Relaxed surfaces of AsNaMg2Y2S4 (C2/m)

Miller indices refer to the conventional cell with roughly a = 12.9 Å, b = 3.9 Å, c = 9.6 Å, beta = 119.3°. A slab's termination, or an adsorbate's site, needn't be the most stable one. Unless it was free, the lattice is the bulk crystal's, which may come from another functional.

A (31-2) slab (4 As, 8 Mg, 4 Na, 16 S and 8 Y atoms), relaxed in r2SCAN:
40
Lattice="8.7222 0 0 -0.0646 8.8273 0 0 0 23.7234" pbc="T T F"
As 8.64 8.792 7.442
S 1.622 3.526 7.52
Na 4.305 4.432 7.635
S 5.131 1.656 7.704
Y 7.832 2.602 7.745
S 7.049 5.271 7.729
Y 0.948 6.184 7.827
S 3.472 7.21 7.828
Mg 2.526 0.853 7.901
Mg 6.014 8.049 7.979
Mg 8.613 8.77 10.203
Y 5.131 1.74 10.434
S 7.752 2.622 10.392
Na 1.712 3.568 10.429
Mg 3.469 7.107 10.426
S 2.495 0.841 10.467
S 4.406 4.414 10.537
Y 6.976 5.334 10.476
S 0.847 6.283 10.471
As 6.068 7.96 10.593
As 3.351 7.036 13.131
Y 2.508 0.835 13.247
S 5.078 1.755 13.187
Na 7.772 2.601 13.295
S 1.732 3.547 13.331
Y 4.353 4.429 13.29
S 6.989 5.328 13.257
Mg 5.95 7.89 13.298
S 8.572 8.713 13.252
Mg 0.807 6.226 13.521
Mg 3.406 6.947 15.745
Mg 6.958 5.316 15.822
S 5.947 7.786 15.896
Y 8.471 8.813 15.896
S 2.435 0.898 15.994
Y 1.651 3.567 15.978
S 4.352 4.513 16.019
Na 5.179 1.737 16.088
S 7.861 2.643 16.203
As 0.78 6.205 16.281

A (101) slab (4 As, 8 Mg, 4 Na, 16 S and 8 Y atoms), relaxed in r2SCAN:
40
Lattice="3.9121 0 0 0 19.4068 0 0 0 23.7965" pbc="T T F"
As 0 7.77 7.584
S 0 11.581 7.622
Na 1.956 17.546 7.571
S 0 0.207 7.659
S 0 3.996 7.739
S 0 15.339 7.653
Y 1.956 13.442 7.847
Y 1.956 2.053 7.878
Mg 1.956 6.001 7.904
Mg 1.956 9.526 7.922
Mg 0 0.102 10.341
Mg 0 3.864 10.408
Y 0 7.722 10.394
Y 0 15.695 10.431
S 1.956 5.735 10.491
S 1.956 9.626 10.549
Na 0 11.649 10.502
S 1.956 13.732 10.46
S 1.956 17.611 10.488
As 1.956 1.987 10.581
S 0 7.878 13.248
As 0 15.517 13.215
S 0 3.772 13.337
Na 1.956 5.855 13.295
S 0 11.769 13.306
S 0 19.3 13.309
Y 1.956 1.809 13.365
Y 1.956 9.782 13.402
Mg 1.956 13.64 13.388
Mg 1.956 17.402 13.455
Y 0 4.062 15.949
Mg 0 7.978 15.874
Mg 0 11.503 15.892
Y 0 15.45 15.918
S 1.956 2.165 16.144
S 1.956 13.508 16.058
S 1.956 17.297 16.137
S 1.956 5.922 16.175
As 1.956 9.733 16.212
Na 0 19.365 16.226

A (201) slab (6 As, 12 Mg, 6 Na, 24 S and 12 Y atoms), relaxed in r2SCAN:
60
Lattice="7.8241 0 0 1.956 13.8745 0 0 0 27.0253" pbc="T T F"
Na 7.827 4.113 7.624
S 1.929 2.213 8.1
S 5.903 2.21 8.099
Y 3.914 0.468 8.628
Y 7.829 0.412 8.685
S 3.934 12.427 8.791
S 7.812 12.419 8.793
As 3.911 8.737 9.476
As 7.818 8.694 9.472
Mg 1.94 10.517 9.469
Mg 5.876 10.538 9.462
Mg 1.98 7.083 10.177
Mg 5.838 7.082 10.179
S 7.826 5.054 10.276
S 3.914 5.087 10.424
Y 1.972 3.186 10.717
Y 5.856 3.185 10.715
S 3.914 1.258 11.144
S 7.826 1.257 11.186
Na 3.922 13.091 11.582
Na 7.816 13.095 11.585
S 1.952 11.121 12.02
S 5.871 11.117 12.024
Y 7.824 9.218 12.248
Y 3.91 9.228 12.253
S 1.95 7.295 12.734
S 5.872 7.296 12.735
Mg 3.912 5.4 13.062
Mg 7.823 5.435 13.152
As 1.941 3.605 13.513
As 5.883 3.605 13.512
Mg 7.825 1.775 13.873
Mg 3.912 1.81 13.964
S 3.908 13.788 14.29
S 7.83 13.789 14.291
Y 1.957 11.867 14.778
Y 5.87 11.856 14.773
S 3.909 9.967 15.001
S 7.829 9.963 15.005
Na 1.965 7.989 15.44
Na 5.858 7.993 15.443
S 7.822 5.953 15.839
S 3.91 5.951 15.881
Y 1.968 4.025 16.31
Y 5.852 4.024 16.309
S 3.91 2.123 16.601
S 7.822 2.156 16.75
Mg 1.987 0.128 16.846
Mg 5.844 0.126 16.848
As 5.869 12.347 17.549
Mg 3.904 10.546 17.563
Mg 7.84 10.567 17.557
As 1.962 12.39 17.554
S 1.968 8.665 18.232
S 5.846 8.657 18.234
Y 7.819 6.798 18.34
Y 3.91 6.742 18.397
S 1.921 5 18.926
S 5.896 4.997 18.925
Na 7.822 3.097 19.401

A (20-1) slab (4 As, 8 Mg, 4 Na, 16 S and 8 Y atoms), relaxed in r2SCAN:
40
Lattice="7.8241 0 0 1.956 8.6081 0 0 0 27.8992" pbc="T T F"
Na 7.832 3.919 7.648
S 7.824 6.599 8.239
S 3.908 6.741 8.269
Mg 5.869 0.246 9.396
Mg 1.957 0.309 9.413
S 1.936 3.022 9.475
S 5.9 3.013 9.468
Y 1.992 5.926 9.94
Y 5.827 5.917 9.929
As 5.878 8.547 10.996
As 1.948 8.552 11.002
Y 3.921 2.707 11.38
Y 7.825 2.722 11.429
S 3.911 5.373 11.875
S 7.816 5.401 11.87
Mg 3.91 8.167 12.775
Mg 7.825 8.164 12.772
S 1.97 2.224 13.337
S 5.859 2.233 13.344
Na 1.95 5.001 13.948
Na 5.874 5.006 13.951
S 1.965 7.774 14.555
S 5.854 7.783 14.562
Mg 3.914 1.84 15.124
Mg 7.823 1.843 15.127
S 3.913 4.634 16.025
S 7.832 4.606 16.029
Y 3.903 7.3 16.519
Y 7.824 7.285 16.47
As 1.946 1.46 16.903
As 5.876 1.455 16.897
Y 1.997 4.09 17.97
Y 5.832 4.081 17.959
S 1.924 6.994 18.431
S 5.888 6.985 18.424
Mg 3.911 1.09 18.486
Mg 7.823 1.153 18.503
S 3.916 3.266 19.63
S 7.824 3.408 19.661
Na 7.816 6.088 20.251
